Relaxed structures from a DFT study of interstitial B at the 90° Shockley partial in Si (Fd-3m)

They can include metastable forms and reference structures, such as a clean host or a free molecule. Learned potentials proposed many of the starting structures, and made any amorphous part.

The host after the guest has left (Si576), relaxed in r2SCAN:
576
Lattice="18.8602 -18.9094 0.0129 21.0645 18.9094 -0.0214 0 0 15.3992" pbc="T T T"
Si 23.917 -12.161 0.01
Si 23.898 -9.819 0.013
Si 19.48 -9.063 0.008
Si 19.52 -6.701 0.016
Si 26.13 -6.701 0.02
Si 15.072 -5.905 0.003
Si 21.749 -5.905 0.02
Si 28.342 -5.949 0.045
Si 15.174 -3.537 0.007
Si 21.856 -3.548 0.03
Si 17.45 -2.763 0.015
Si 24.087 -2.747 0.037
Si 17.744 -0.413 0.024
Si 24.317 -0.394 0.049
Si 19.983 0.393 0.017
Si 20.253 2.744 0.021
Si 26.937 2.742 0.045
Si 13.742 2.89 0.021
Si 22.498 3.547 0.029
Si 15.953 3.595 0.015
Si 16.016 5.929 0.014
Si 22.61 5.905 0.015
Si 29.322 5.859 0.04
Si 18.226 6.7 0.009
Si 24.851 6.689 0.022
Si 18.251 9.046 0.001
Si 11.643 9.058 -0.002
Si 24.888 9.054 0.003
Si 13.856 9.798 0.031
Si 20.457 9.846 -0.006
Si 27.123 9.836 0.009
Si 27.103 12.209 -0.011
Si 28.396 -3.61 0.077
Si 30.606 -2.906 0.148
Si 3.344 -0.398 0.057
Si 7.628 0.428 0.058
Si 26.551 0.402 0.056
Si 29.243 3.479 0.085
Si 13.842 12.125 0.064
Si 13.353 0.607 0.268
Si 30.969 -0.631 0.604
Si 11.136 0.613 1.254
Si 33.238 -0.597 1.528
Si 11.726 -3.428 1.801
Si 37.62 0.381 1.79
Si 10.574 2.864 1.759
Si 16.286 -16.163 1.89
Si 18.495 -15.358 1.91
Si 18.405 -13 1.918
Si 25.02 -12.958 1.92
Si 13.879 -12.272 1.915
Si 20.615 -12.206 1.926
Si 13.886 -9.876 1.916
Si 20.591 -9.849 1.931
Si 27.186 -9.819 1.915
Si 16.127 -9.073 1.93
Si 29.405 -9.101 1.937
Si 9.429 -9.046 1.93
Si 22.801 -9.046 1.939
Si 16.168 -6.696 1.939
Si 22.834 -6.695 1.945
Si 9.438 -6.64 1.918
Si 18.416 -5.915 1.943
Si 25.05 -5.912 1.945
Si 11.691 -5.829 1.861
Si 4.836 -3.532 1.929
Si 33.724 -2.876 1.866
Si 7.061 -2.705 1.943
Si 14.065 -2.707 1.911
Si 16.966 2.745 1.947
Si 4.07 2.761 1.916
Si 32.698 3.36 1.89
Si 6.221 3.609 1.897
Si 12.708 3.724 1.926
Si 32.702 5.781 1.896
Si 19.296 5.892 1.936
Si 12.732 6.032 1.936
Si 14.951 6.721 1.941
Si 21.518 6.696 1.94
Si 8.338 6.768 1.865
Si 14.96 9.046 1.949
Si 28.257 9.046 1.94
Si 21.556 9.055 1.924
Si 17.156 9.835 1.924
Si 23.778 9.85 1.926
Si 17.124 12.177 1.909
Si 23.757 12.214 1.91
Si 19.309 12.99 1.898
Si 25.981 13.012 1.914
Si 19.208 15.343 1.873
Si 21.392 16.146 1.88
Si 21.024 18.498 1.851
Si 29.405 -6.783 1.953
Si 31.6 -6.028 2.017
Si 18.523 -3.551 1.953
Si 25.139 -3.56 1.96
Si 20.773 -2.756 1.955
Si 27.352 -2.784 1.992
Si 14.536 -0.378 2.016
Si 21.003 -0.4 1.969
Si 27.537 -0.42 1.989
Si 4.478 0.415 1.974
Si 16.757 0.392 1.977
Si 23.243 0.408 1.965
Si 30.343 2.63 2.023
Si 23.583 2.754 1.963
Si 19.191 3.538 1.95
Si 25.862 3.531 1.983
Si 25.963 5.898 1.953
Si 28.226 6.655 1.976
Si 31.575 -3.705 2.086
Si 6.791 -0.339 2.092
Si 29.747 0.32 2.339
Si 11.239 -0.345 3.462
Si 34.225 0.33 3.551
Si 10.665 -2.652 3.748
Si 36.543 -0.422 3.7
Si 9.464 3.684 3.693
Si 19.629 -16.15 3.834
Si 21.818 -15.345 3.849
Si 15.054 -13.021 3.834
Si 17.278 -12.221 3.844
Si 10.545 -9.877 3.849
Si 26.088 -9.07 3.848
Si 12.775 -9.039 3.834
Si 12.796 -6.638 3.817
Si 34.809 -3.601 3.819
Si 8.315 -3.389 3.841
Si 3.655 -2.761 3.838
Si 3.314 -0.404 3.827
Si 1.07 0.4 3.776
Si 33.967 2.693 3.782
Si 13.681 2.778 3.834
Si 7.29 2.894 3.849
Si 36.193 3.521 3.797
Si 9.446 6.009 3.767
Si 31.601 6.626 3.836
Si 18.241 9.027 3.843
Si 20.445 9.837 3.844
Si 20.416 12.194 3.824
Si 27.147 12.26 3.838
Si 16.019 12.96 3.83
Si 22.62 12.99 3.827
Si 22.52 15.347 3.807
Si 18.103 16.146 3.793
Si 21.725 -12.995 3.851
Si 23.918 -12.196 3.854
Si 17.26 -9.855 3.85
Si 23.888 -9.852 3.86
Si 19.486 -9.065 3.857
Si 19.525 -6.705 3.863
Si 26.095 -6.742 3.868
Si 28.309 -6.039 3.872
Si 15.059 -5.877 3.863
Si 21.749 -5.907 3.871
Si 8.326 -5.804 3.852
Si 28.328 -3.731 3.894
Si 21.855 -3.552 3.878
Si 15.135 -3.5 3.875
Si 17.43 -2.75 3.883
Si 24.081 -2.759 3.886
Si 24.282 -0.403 3.892
Si 13.436 0.42 3.908
Si 19.982 0.393 3.929
Si 26.495 0.375 3.894
Si 20.261 2.744 3.881
Si 26.967 2.706 3.913
Si 15.901 3.54 3.866
Si 22.505 3.547 3.888
Si 29.346 5.822 3.912
Si 15.994 5.889 3.864
Si 22.619 5.91 3.868
Si 18.207 6.677 3.857
Si 24.862 6.701 3.873
Si 11.64 6.769 3.858
Si 11.639 9.088 3.868
Si 24.905 9.073 3.852
Si 13.86 9.803 3.875
Si 27.146 9.871 3.856
Si 13.849 12.124 3.901
Si 30.466 -2.88 4.021
Si 17.718 -0.4 3.952
Si 29.307 3.421 3.98
Si 7.707 0.605 4.107
Si 29.894 -0.632 4.533
Si 9.907 0.607 5.117
Si 27.716 -0.607 5.617
Si 33.428 -0.432 5.601
Si 37.699 0.394 5.618
Si 10.44 2.852 5.627
Si 16.292 -16.16 5.745
Si 11.715 -3.439 5.735
Si 33.711 -2.796 5.732
Si 8.352 6.75 5.717
Si 17.128 12.151 5.736
Si 19.311 12.985 5.744
Si 19.222 15.342 5.719
Si 21.407 16.149 5.73
Si 21.103 18.51 5.687
Si 18.5 -15.359 5.763
Si 18.408 -13 5.772
Si 25.017 -12.943 5.793
Si 13.938 -12.211 5.763
Si 20.617 -12.209 5.779
Si 20.588 -9.853 5.785
Si 13.916 -9.835 5.758
Si 27.194 -9.826 5.769
Si 9.43 -9.05 5.778
Si 16.152 -9.051 5.775
Si 22.797 -9.059 5.786
Si 29.4 -9.064 5.803
Si 16.188 -6.684 5.778
Si 22.825 -6.712 5.797
Si 29.403 -6.741 5.817
Si 9.437 -6.648 5.775
Si 31.612 -6.015 5.833
Si 18.435 -5.908 5.79
Si 25.036 -5.939 5.797
Si 11.685 -5.836 5.756
Si 25.103 -3.603 5.814
Si 4.819 -3.543 5.757
Si 18.546 -3.55 5.797
Si 27.312 -2.892 5.81
Si 20.799 -2.752 5.81
Si 7.03 -2.707 5.754
Si 14.024 -2.701 5.823
Si 21.086 -0.403 5.839
Si 4.31 0.408 5.781
Si 16.949 2.739 5.798
Si 4.068 2.773 5.763
Si 23.602 2.753 5.814
Si 19.18 3.532 5.798
Si 25.874 3.528 5.822
Si 32.854 3.504 5.752
Si 6.227 3.631 5.791
Si 12.653 3.582 5.76
Si 12.698 5.928 5.77
Si 19.292 5.889 5.784
Si 25.97 5.896 5.799
Si 32.781 5.878 5.754
Si 14.915 6.68 5.785
Si 21.514 6.691 5.787
Si 28.227 6.663 5.813
Si 14.943 9.017 5.791
Si 21.553 9.051 5.77
Si 28.257 9.051 5.782
Si 17.146 9.809 5.761
Si 23.775 9.845 5.772
Si 23.751 12.208 5.752
Si 25.971 13.004 5.755
Si 31.593 -3.693 5.88
Si 6.522 -0.373 5.858
Si 16.591 0.398 5.873
Si 23.333 0.4 5.854
Si 30.63 2.683 5.877
Si 14.267 -0.34 5.958
Si 31.262 0.379 6.108
Si 9.808 -0.374 7.302
Si 34.558 0.373 7.473
Si 34.838 -3.651 7.618
Si 10.411 -2.682 7.589
Si 36.756 -0.415 7.581
Si 9.457 3.676 7.586
Si 9.436 6.001 7.645
Si 18.125 16.129 7.641
Si 19.633 -16.148 7.692
Si 21.822 -15.345 7.703
Si 15.07 -12.999 7.693
Si 21.735 -12.988 7.706
Si 17.292 -12.203 7.701
Si 23.921 -12.157 7.711
Si 10.551 -9.865 7.704
Si 17.266 -9.837 7.706
Si 23.903 -9.814 7.714
Si 12.788 -9.055 7.687
Si 19.493 -9.05 7.712
Si 26.111 -9.03 7.697
Si 12.82 -6.669 7.669
Si 19.534 -6.689 7.72
Si 26.142 -6.688 7.721
Si 8.261 -5.882 7.697
Si 15.078 -5.899 7.706
Si 21.764 -5.896 7.727
Si 28.356 -5.922 7.744
Si 8.186 -3.508 7.685
Si 15.178 -3.533 7.71
Si 21.88 -3.536 7.739
Si 3.683 -2.752 7.696
Si 17.456 -2.76 7.722
Si 24.122 -2.744 7.746
Si 3.355 -0.393 7.746
Si 17.758 -0.412 7.739
Si 24.525 -0.406 7.721
Si 26.88 0.331 7.684
Si 1.095 0.401 7.674
Si 20.005 0.391 7.742
Si 20.259 2.743 7.725
Si 27.041 2.699 7.707
Si 34.017 2.699 7.672
Si 7.331 2.792 7.692
Si 13.737 2.889 7.721
Si 22.505 3.543 7.73
Si 36.224 3.545 7.67
Si 15.947 3.596 7.716
Si 29.366 5.829 7.722
Si 16.012 5.93 7.712
Si 22.613 5.903 7.714
Si 31.612 6.643 7.683
Si 11.64 6.745 7.69
Si 18.223 6.701 7.704
Si 24.854 6.686 7.717
Si 18.252 9.044 7.689
Si 11.64 9.07 7.703
Si 24.889 9.053 7.7
Si 13.857 9.802 7.715
Si 20.455 9.848 7.69
Si 27.123 9.839 7.702
Si 13.848 12.128 7.731
Si 20.428 12.203 7.671
Si 27.102 12.213 7.685
Si 16.037 12.924 7.653
Si 22.633 12.999 7.676
Si 22.542 15.357 7.66
Si 28.414 -3.576 7.763
Si 30.635 -2.863 7.845
Si 7.619 0.428 7.754
Si 29.348 3.429 7.756
Si 13.343 0.606 7.969
Si 31.225 -0.614 8.26
Si 11.127 0.613 8.954
Si 33.432 -0.638 9.227
Si 11.723 -3.427 9.501
Si 37.753 0.406 9.523
Si 10.57 2.864 9.459
Si 16.315 -16.151 9.61
Si 18.517 -15.344 9.622
Si 18.419 -12.988 9.626
Si 25.022 -12.953 9.622
Si 13.9 -12.254 9.62
Si 20.628 -12.193 9.63
Si 13.897 -9.863 9.619
Si 20.605 -9.836 9.634
Si 27.19 -9.809 9.619
Si 16.137 -9.063 9.633
Si 29.404 -9.076 9.644
Si 9.43 -9.042 9.63
Si 22.815 -9.03 9.642
Si 16.177 -6.687 9.642
Si 9.437 -6.637 9.619
Si 18.427 -5.907 9.646
Si 11.69 -5.827 9.562
Si 4.834 -3.53 9.628
Si 33.799 -2.927 9.562
Si 7.058 -2.704 9.643
Si 14.061 -2.706 9.611
Si 23.394 0.389 9.646
Si 16.964 2.749 9.645
Si 23.621 2.745 9.642
Si 4.07 2.765 9.618
Si 32.749 3.393 9.602
Si 19.189 3.543 9.646
Si 25.902 3.503 9.635
Si 6.222 3.612 9.598
Si 12.704 3.725 9.625
Si 32.728 5.805 9.602
Si 19.294 5.897 9.633
Si 25.98 5.879 9.63
Si 12.73 6.033 9.634
Si 14.947 6.726 9.637
Si 21.516 6.698 9.634
Si 28.237 6.651 9.643
Si 8.34 6.776 9.567
Si 28.26 9.044 9.623
Si 14.958 9.051 9.64
Si 21.554 9.058 9.62
Si 17.161 9.823 9.612
Si 23.777 9.851 9.62
Si 17.137 12.159 9.586
Si 23.756 12.215 9.607
Si 19.32 12.98 9.596
Si 25.979 13.013 9.611
Si 19.229 15.33 9.569
Si 21.409 16.143 9.581
Si 21.11 18.503 9.569
Si 22.859 -6.678 9.65
Si 29.41 -6.749 9.663
Si 31.625 -6.053 9.692
Si 25.079 -5.886 9.652
Si 31.642 -3.742 9.743
Si 18.539 -3.543 9.657
Si 25.192 -3.531 9.672
Si 27.421 -2.75 9.704
Si 20.797 -2.748 9.661
Si 14.529 -0.377 9.714
Si 21.098 -0.4 9.661
Si 4.474 0.417 9.677
Si 16.747 0.395 9.674
Si 30.422 2.659 9.739
Si 27.812 -0.411 9.754
Si 6.788 -0.338 9.792
Si 30.095 0.321 10.049
Si 11.233 -0.345 11.161
Si 34.363 0.309 11.216
Si 10.662 -2.652 11.448
Si 36.639 -0.424 11.387
Si 9.462 3.684 11.393
Si 19.642 -16.144 11.545
Si 15.05 -13.029 11.541
Si 17.277 -12.222 11.549
Si 12.773 -9.039 11.535
Si 12.795 -6.637 11.518
Si 34.866 -3.68 11.499
Si 8.312 -3.388 11.542
Si 3.657 -2.764 11.544
Si 3.33 -0.404 11.547
Si 1.097 0.405 11.511
Si 33.963 2.654 11.499
Si 13.681 2.778 11.531
Si 7.289 2.893 11.549
Si 36.185 3.512 11.511
Si 9.446 6.008 11.466
Si 31.594 6.63 11.532
Si 18.24 9.029 11.543
Si 24.906 9.067 11.541
Si 20.446 9.835 11.545
Si 27.146 9.867 11.545
Si 20.418 12.19 11.528
Si 27.146 12.258 11.533
Si 16.049 12.903 11.521
Si 22.622 12.986 11.529
Si 22.522 15.342 11.514
Si 18.133 16.133 11.489
Si 21.829 -15.336 11.555
Si 21.737 -12.982 11.555
Si 23.93 -12.177 11.557
Si 10.545 -9.874 11.551
Si 17.262 -9.855 11.553
Si 23.908 -9.828 11.562
Si 19.49 -9.06 11.559
Si 26.11 -9.033 11.552
Si 19.536 -6.698 11.565
Si 26.141 -6.692 11.577
Si 15.058 -5.876 11.562
Si 21.765 -5.894 11.572
Si 28.355 -5.942 11.593
Si 8.324 -5.804 11.552
Si 28.424 -3.601 11.627
Si 15.134 -3.499 11.573
Si 21.886 -3.538 11.581
Si 17.429 -2.748 11.577
Si 24.124 -2.736 11.593
Si 17.726 -0.399 11.632
Si 24.426 -0.39 11.609
Si 13.429 0.421 11.605
Si 19.998 0.394 11.592
Si 26.697 0.393 11.648
Si 20.268 2.746 11.568
Si 26.974 2.741 11.599
Si 15.898 3.546 11.564
Si 22.516 3.544 11.563
Si 29.273 3.478 11.641
Si 15.991 5.896 11.562
Si 22.622 5.907 11.555
Si 29.336 5.858 11.592
Si 18.206 6.68 11.556
Si 24.867 6.693 11.551
Si 11.639 6.77 11.556
Si 11.64 9.089 11.565
Si 13.863 9.797 11.574
Si 13.859 12.116 11.597
Si 30.637 -2.902 11.697
Si 7.702 0.604 11.81
Si 31.058 -0.623 12.088
Si 9.904 0.606 12.818
Si 33.312 -0.624 13.043
Si 37.687 0.385 13.345
Si 10.441 2.85 13.325
Si 11.714 -3.439 13.434
Si 33.765 -2.904 13.398
Si 32.717 3.372 13.444
Si 32.711 5.789 13.447
Si 8.352 6.747 13.416
Si 19.221 15.336 13.429
Si 21.405 16.144 13.438
Si 21.096 18.506 13.409
Si 16.287 -16.167 13.451
Si 18.496 -15.36 13.467
Si 18.408 -13 13.474
Si 25.019 -12.943 13.494
Si 13.884 -12.266 13.461
Si 20.62 -12.202 13.48
Si 13.889 -9.873 13.457
Si 20.597 -9.843 13.485
Si 27.194 -9.829 13.468
Si 16.131 -9.075 13.473
Si 29.398 -9.07 13.5
Si 9.426 -9.05 13.477
Si 22.809 -9.038 13.485
Si 16.176 -6.7 13.476
Si 22.85 -6.684 13.496
Si 29.404 -6.749 13.519
Si 9.434 -6.648 13.474
Si 31.621 -6.06 13.55
Si 18.424 -5.917 13.485
Si 25.068 -5.888 13.5
Si 11.683 -5.836 13.455
Si 18.539 -3.556 13.489
Si 4.819 -3.549 13.461
Si 25.174 -3.534 13.521
Si 20.791 -2.754 13.497
Si 7.029 -2.708 13.458
Si 14.023 -2.701 13.52
Si 21.069 -0.403 13.505
Si 4.315 0.408 13.499
Si 23.306 0.409 13.503
Si 16.952 2.742 13.492
Si 4.073 2.773 13.467
Si 23.586 2.76 13.502
Si 19.185 3.534 13.489
Si 25.851 3.547 13.509
Si 6.23 3.631 13.493
Si 12.655 3.579 13.458
Si 12.7 5.924 13.466
Si 19.293 5.892 13.482
Si 25.957 5.91 13.492
Si 14.915 6.683 13.488
Si 21.518 6.688 13.481
Si 28.214 6.677 13.506
Si 14.941 9.021 13.498
Si 21.554 9.048 13.469
Si 28.25 9.058 13.479
Si 17.149 9.802 13.471
Si 23.778 9.838 13.468
Si 17.132 12.141 13.454
Si 23.751 12.202 13.453
Si 19.312 12.979 13.45
Si 25.972 12.997 13.456
Si 31.63 -3.754 13.604
Si 27.401 -2.758 13.551
Si 6.525 -0.374 13.569
Si 27.726 -0.411 13.628
Si 16.592 0.4 13.556
Si 30.383 2.643 13.586
Si 14.268 -0.339 13.65
Si 30.013 0.305 13.939
Si 9.815 -0.374 15.004
Si 34.284 0.301 15.058
Si 36.575 -0.428 15.225
Si 10.413 -2.683 15.29
Si 33.94 2.65 15.343
Si 9.46 3.674 15.286
Si 9.438 5.997 15.343
Si 18.1 16.134 15.34
Si 19.631 -16.152 15.391
Si 21.82 -15.349 15.402
Si 15.038 -13.031 15.386
Si 21.732 -12.992 15.404
Si 17.266 -12.224 15.396
Si 10.542 -9.879 15.4
Si 17.251 -9.855 15.402
Si 12.777 -9.066 15.384
Si 26.104 -9.039 15.393
Si 12.815 -6.677 15.365
Si 8.261 -5.883 15.398
Si 34.821 -3.654 15.352
Si 8.188 -3.51 15.386
Si 3.68 -2.756 15.399
Si 1.077 0.395 15.389
Si 7.335 2.79 15.393
Si 36.167 3.508 15.355
Si 31.583 6.623 15.38
Si 11.643 6.736 15.387
Si 20.425 12.201 15.379
Si 16.028 12.921 15.371
Si 22.633 12.995 15.379
Si 22.538 15.353 15.365
